Relaxed structures: F-43m ZnSe(110) on Pnma Bi2S3(100)

2 cells of ZnSe(110) on 1 of Bi2S3(100), with [1-10] along [010]; the film is strained by −0.1% and −1.7% in the plane and +0.9% along its normal. The learned potential PET-MAD placed the film on the substrate, for up to three pairs of terminations. DFT then relaxed up to 6 Å on each side of the interface, with the rest of the substrate held and the rest of the film rigid, and the same atoms of each slab alone.

The interface (16 Bi, 24 S, 20 Se and 20 Zn atoms), relaxed in r2SCAN+rVV10:
80
Lattice="3.9862 0 0 0 11.1017 0 0 0 56" pbc="T T F"
S 0.989 2.112 6.658
Bi 2.981 0.486 7.417
S 2.98 5.05 7.616
S 0.99 9.658 8.637
Bi 0.987 3.841 8.83
Bi 2.984 7.551 9.405
S 2.982 1.465 9.761
S 0.989 6.193 10.586
Bi 0.99 10.809 10.991
S 2.984 9.006 11.636
S 0.997 3.408 12.45
Bi 2.99 5.189 13.063
S 2.99 0.631 13.5
S 0.997 6.979 14.332
Bi 0.997 1.936 14.723
Bi 2.99 9.166 15.054
S 2.99 4.123 15.445
S 0.997 10.471 16.277
Bi 0.997 5.913 16.714
S 2.99 7.694 17.327
S 0.997 2.143 18.14
Bi 2.99 0.362 18.753
S 2.99 4.92 19.19
S 0.997 9.674 20.021
Bi 0.997 3.615 20.412
Bi 2.99 7.487 20.744
S 2.99 1.428 21.135
S 0.997 6.182 21.967
Bi 0.997 10.739 22.403
S 2.99 8.958 23.016
S 1.011 3.496 23.837
Bi 3.009 5.321 24.525
S 3.002 0.67 24.828
S 1.01 7.029 25.726
Bi 1.008 2.034 26.036
Bi 3.002 9.426 26.457
S 3.003 4.117 26.881
S 1.009 10.614 27.673
Bi 1.009 5.987 28.136
S 3.003 7.682 28.833
Se 1.013 4.314 30.923
Se 1.014 10.073 30.974
Zn 3.007 8.751 31.083
Zn 3.006 3.177 31.578
Zn 1.014 5.733 32.995
Se 3.008 7.116 32.956
Zn 1.014 0.04 33.079
Se 3.008 1.483 33.197
Se 1.015 4.353 35.042
Zn 3.008 8.413 35.049
Zn 3.008 2.953 35.139
Se 1.015 9.814 35.113
Zn 1.015 0.128 37.098
Se 3.008 1.527 37.098
Zn 1.015 5.678 37.098
Se 3.008 7.078 37.098
Zn 3.008 2.903 39.111
Se 1.015 4.302 39.111
Zn 3.008 8.454 39.111
Se 1.015 9.853 39.111
Zn 1.015 0.128 41.124
Se 3.008 1.527 41.124
Zn 1.015 5.678 41.124
Se 3.008 7.078 41.124
Zn 3.008 2.903 43.138
Se 1.015 4.302 43.138
Zn 3.008 8.454 43.138
Se 1.015 9.853 43.138
Zn 1.017 0.141 45.122
Zn 1.017 5.692 45.122
Se 3.009 1.546 45.169
Se 3.009 7.097 45.169
Se 1.015 4.299 47.134
Se 1.015 9.85 47.134
Zn 3.01 2.89 47.242
Zn 3.01 8.441 47.242
Zn 1.012 0.541 48.704
Zn 1.012 6.092 48.704
Se 3.006 1.661 49.339
Se 3.006 7.212 49.339

The strained slab of F-43m ZnSe(110) alone (20 Se and 20 Zn atoms), relaxed in r2SCAN+rVV10:
40
Lattice="3.9862 0 0 0 11.1017 0 0 0 32" pbc="T T F"
Se 1.012 4.431 6.781
Se 1.012 9.982 6.778
Zn 3.003 3.317 7.417
Zn 3.003 8.868 7.417
Zn 1.015 0.113 8.874
Zn 1.016 5.665 8.875
Se 3.008 1.521 8.986
Se 3.008 7.073 8.987
Se 1.016 4.32 10.95
Se 1.015 9.871 10.949
Zn 3.01 2.916 10.996
Zn 3.009 8.468 10.996
Zn 1.015 0.125 12.981
Se 3.008 1.524 12.981
Zn 1.015 5.676 12.981
Se 3.008 7.075 12.981
Zn 3.008 2.9 14.994
Se 1.015 4.3 14.994
Zn 3.008 8.451 14.994
Se 1.015 9.851 14.994
Zn 1.015 0.125 17.008
Se 3.008 1.524 17.008
Zn 1.015 5.676 17.008
Se 3.008 7.075 17.008
Zn 3.008 2.9 19.021
Se 1.015 4.3 19.021
Zn 3.008 8.451 19.021
Se 1.015 9.851 19.021
Zn 1.017 0.138 21.005
Zn 1.017 5.689 21.005
Se 3.009 1.543 21.052
Se 3.009 7.094 21.052
Se 1.015 4.296 23.017
Se 1.015 9.847 23.017
Zn 3.01 2.888 23.125
Zn 3.01 8.438 23.125
Zn 1.012 0.539 24.587
Zn 1.012 6.089 24.587
Se 3.007 1.659 25.222
Se 3.007 7.21 25.222
